Relaxed structures: bilayer PbO

The layers stand free in vacuum.

One layer alone (2 O and 2 Pb atoms), relaxed in r2SCAN+rVV10:
4
Lattice="3.9564 0 0 0 3.9564 0 0 0 21.6" pbc="T T F"
Pb 0 1.978 12.144
O 0 0 13.345
O 1.978 1.978 13.345
Pb 1.978 0 14.545
